Relaxed structures: Fm-3m CoSi2(111) on C2/c LuNbO4(22-1)

4 cells of CoSi2(111) on 1 of LuNbO4(22-1), with [1-21] along [1-10]; the film is strained by −0.5% and −2.2% in the plane and +1.2% along its normal. The learned potential PET-MAD placed the film on the substrate, for up to three pairs of terminations. DFT then relaxed up to 6 Å on each side of the interface, with the rest of the substrate held and the rest of the film rigid, and the same atoms of each slab alone.

The interface (16 Co, 14 Lu, 14 Nb, 56 O and 32 Si atoms), relaxed in r2SCAN+rVV10:
132
Lattice="6.385 0 0 -0.1143 7.4363 0 0 0 46.08" pbc="T T F"
O 4.038 3.954 6.917
O 0.327 4.419 8.011
O 2.681 6.439 7.971
O 0.212 0.345 8.147
Nb 4.392 4.169 8.59
Nb 0.98 6.111 8.59
Lu 4.401 0.349 8.809
Lu 0.993 2.435 8.829
O 5.173 2.448 9.113
O 2.691 3.79 9.383
O 5.026 5.901 9.358
O 2.446 0.925 9.807
O 1.118 5.865 10.445
O 0.732 2.743 10.918
O 4.832 0.648 10.961
O 4.626 4.105 11.299
Nb 5.389 2.41 11.561
Lu 2.357 4.275 11.572
Lu 5.578 6.094 11.642
Nb 2.54 0.535 11.658
O 3.24 6.292 12.065
O 0.834 0.279 12.321
O 3.157 2.245 12.254
O 0.469 4.61 12.807
O 5.584 2.136 13.379
O 5.22 6.493 13.837
O 2.897 4.463 13.892
O 2.809 0.467 14.122
Lu 0.496 0.618 14.531
Nb 3.497 6.194 14.463
Lu 3.72 2.478 14.57
Nb 0.605 4.339 14.639
O 1.407 2.63 14.979
O 1.205 6.07 15.209
O 5.267 4.04 15.265
O 5.017 0.961 15.722
O 3.633 5.923 16.295
O 1.06 0.814 16.808
O 3.383 2.844 16.753
O 0.858 4.254 17.038
Nb 1.661 2.545 17.378
Lu 4.93 4.406 17.447
Lu 1.769 6.266 17.486
Nb 5.153 0.69 17.554
O 5.841 6.417 17.895
O 5.753 2.421 18.125
O 3.431 0.391 18.18
O 3.066 4.748 18.638
O 1.796 2.274 19.21
O 5.495 4.601 19.724
O 1.432 6.631 19.668
O 5.407 0.605 19.953
Nb 6.095 6.332 20.294
Lu 3.094 0.756 20.363
Lu 6.318 2.616 20.401
Nb 3.202 4.477 20.47
O 4.005 2.768 20.81
O 3.803 6.208 21.04
O 1.48 4.178 21.096
O 1.23 1.099 21.554
O 6.251 6.049 22.12
O 5.943 3.018 22.59
O 3.632 0.96 22.672
O 3.455 4.382 22.876
Nb 4.246 2.696 23.259
Lu 1.049 4.54 23.312
Lu 4.407 6.375 23.29
Nb 1.431 0.827 23.382
O 2.056 6.484 23.778
O 6.05 0.581 23.894
O 1.973 2.598 23.898
O 5.587 4.95 24.545
O 4.373 2.401 25.139
O 4.064 6.965 25.34
O 1.652 0.782 25.597
O 1.533 4.659 25.579
Nb 2.366 6.434 25.943
Lu 5.785 0.831 26.044
Lu 2.454 2.799 26.144
Nb 5.819 4.567 26.469
O 0.225 2.769 26.647
O 3.776 4.639 26.699
O 0.22 6.407 26.758
O 2.932 7.258 27.551
Si 0.404 2.669 28.5
Si 3.616 4.493 28.465
Si 0.27 6.441 28.544
Si 3.7 0.96 28.617
Co 5.731 4.544 29.143
Co 5.758 0.845 29.242
Co 2.543 2.697 29.175
Co 2.454 6.346 29.178
Si 1.519 0.832 30.044
Si 1.46 4.526 30.021
Si 4.614 6.389 30.034
Si 4.702 2.73 30.07
Si 5.759 0.837 31.536
Si 2.537 2.702 31.512
Si 5.707 4.561 31.505
Si 2.467 6.398 31.497
Co 1.519 0.815 32.314
Co 4.674 2.692 32.337
Co 1.449 4.541 32.318
Co 4.604 6.395 32.314
Si 3.65 0.812 33.117
Si 0.432 2.664 33.112
Si 3.581 4.529 33.114
Si 0.362 6.387 33.11
Si 1.479 0.819 34.617
Si 4.643 2.678 34.617
Si 1.422 4.537 34.617
Si 4.586 6.396 34.617
Co 3.614 0.804 35.417
Co 0.392 2.663 35.417
Co 3.556 4.522 35.417
Co 0.335 6.381 35.417
Si 5.751 0.792 36.218
Si 2.53 2.652 36.218
Si 5.694 4.511 36.218
Si 2.472 6.37 36.218
Si 3.615 0.807 37.713
Si 0.394 2.666 37.713
Si 3.558 4.526 37.713
Si 0.337 6.385 37.713
Co 5.748 0.797 38.526
Co 2.527 2.656 38.526
Co 5.691 4.515 38.526
Co 2.47 6.374 38.526
Si 1.497 0.789 39.166
Si 4.661 2.648 39.166
Si 1.44 4.507 39.166
Si 4.603 6.366 39.166

The slab of C2/c LuNbO4(22-1) alone (14 Lu, 14 Nb and 56 O atoms), relaxed in r2SCAN+rVV10:
84
Lattice="6.385 0 0 -0.1143 7.4363 0 0 0 34.56" pbc="T T F"
O 4.038 3.954 6.732
O 0.327 4.419 7.825
O 2.681 6.439 7.785
O 0.212 0.345 7.961
Nb 4.392 4.169 8.404
Nb 0.98 6.111 8.404
Lu 4.401 0.349 8.623
Lu 0.993 2.435 8.643
O 5.173 2.448 8.927
O 2.691 3.79 9.197
O 5.026 5.901 9.172
O 2.446 0.925 9.621
O 1.118 5.865 10.26
O 0.732 2.743 10.732
O 4.832 0.648 10.775
O 4.626 4.105 11.113
Nb 5.389 2.41 11.375
Lu 2.357 4.275 11.386
Nb 2.54 0.535 11.472
Lu 5.578 6.094 11.457
O 3.24 6.292 11.879
O 0.834 0.279 12.135
O 3.157 2.245 12.068
O 0.469 4.61 12.621
O 5.584 2.136 13.193
O 2.897 4.463 13.707
O 5.22 6.493 13.651
O 2.809 0.467 13.937
Lu 0.496 0.618 14.345
Nb 3.497 6.194 14.277
Lu 3.72 2.478 14.384
Nb 0.605 4.339 14.453
O 1.407 2.63 14.793
O 1.205 6.07 15.023
O 5.267 4.04 15.079
O 5.017 0.961 15.537
O 3.633 5.923 16.109
O 1.06 0.814 16.622
O 3.383 2.844 16.567
O 0.858 4.254 16.852
Nb 1.661 2.545 17.193
Lu 4.93 4.406 17.261
Lu 1.769 6.266 17.3
Nb 5.153 0.69 17.368
O 5.841 6.417 17.709
O 5.753 2.421 17.939
O 3.431 0.391 17.994
O 3.066 4.748 18.452
O 1.796 2.274 19.024
O 5.495 4.601 19.538
O 1.432 6.631 19.482
O 5.407 0.605 19.768
Nb 6.095 6.332 20.108
Lu 3.094 0.756 20.177
Lu 6.318 2.616 20.215
Nb 3.202 4.477 20.284
O 4.005 2.768 20.624
O 1.48 4.178 20.91
O 3.803 6.208 20.854
O 1.23 1.099 21.368
O 6.202 6.045 21.938
O 5.991 2.951 22.405
O 3.665 0.984 22.472
O 3.449 4.377 22.682
Nb 4.282 2.703 23.068
Lu 1.116 4.572 23.088
Nb 1.425 0.816 23.177
Lu 4.333 6.397 23.158
O 2.076 6.552 23.417
O 6.073 0.485 23.808
O 1.972 2.585 23.764
O 5.565 4.795 24.25
O 4.361 2.304 24.918
O 1.669 4.749 25.324
O 4.003 6.894 25.337
O 1.633 0.786 25.616
Lu 5.816 0.791 25.871
Lu 2.393 2.878 25.885
Nb 5.696 4.548 26.102
Nb 2.294 6.475 26.113
O 0.206 2.885 26.531
O 3.994 4.231 26.71
O -0.021 6.245 26.653
O 2.615 6.623 27.792

The strained slab of Fm-3m CoSi2(111) alone (16 Co and 32 Si atoms), relaxed in r2SCAN+rVV10:
48
Lattice="6.385 0 0 -0.1143 7.4363 0 0 0 24" pbc="T T F"
Si 3.651 0.838 6.662
Si 0.43 2.697 6.662
Si 3.594 4.556 6.662
Si 0.373 6.415 6.662
Co 5.782 0.826 7.348
Co 2.561 2.685 7.348
Co 5.725 4.544 7.348
Co 2.504 6.403 7.348
Si 1.53 0.815 8.152
Si 4.694 2.674 8.152
Si 1.473 4.533 8.152
Si 4.637 6.392 8.152
Si 5.763 0.828 9.641
Si 2.541 2.687 9.641
Si 5.705 4.546 9.641
Si 2.484 6.405 9.641
Co 1.512 0.816 10.451
Co 4.676 2.675 10.451
Co 1.455 4.534 10.451
Co 4.619 6.393 10.451
Si 3.648 0.804 11.248
Si 0.427 2.663 11.248
Si 3.591 4.522 11.248
Si 0.369 6.381 11.248
Si 1.507 0.809 12.746
Si 4.671 2.668 12.746
Si 1.45 4.527 12.746
Si 4.614 6.386 12.746
Co 3.641 0.795 13.546
Co 0.42 2.654 13.546
Co 3.584 4.513 13.546
Co 0.363 6.372 13.546
Si 5.778 0.783 14.347
Si 2.557 2.642 14.347
Si 5.721 4.501 14.347
Si 2.5 6.36 14.347
Si 3.643 0.798 15.842
Si 0.422 2.657 15.842
Si 3.586 4.516 15.842
Si 0.365 6.375 15.842
Co 5.776 0.787 16.654
Co 2.555 2.646 16.654
Co 5.719 4.505 16.654
Co 2.498 6.364 16.654
Si 1.524 0.779 17.295
Si 4.688 2.638 17.295
Si 1.467 4.498 17.295
Si 4.631 6.357 17.295
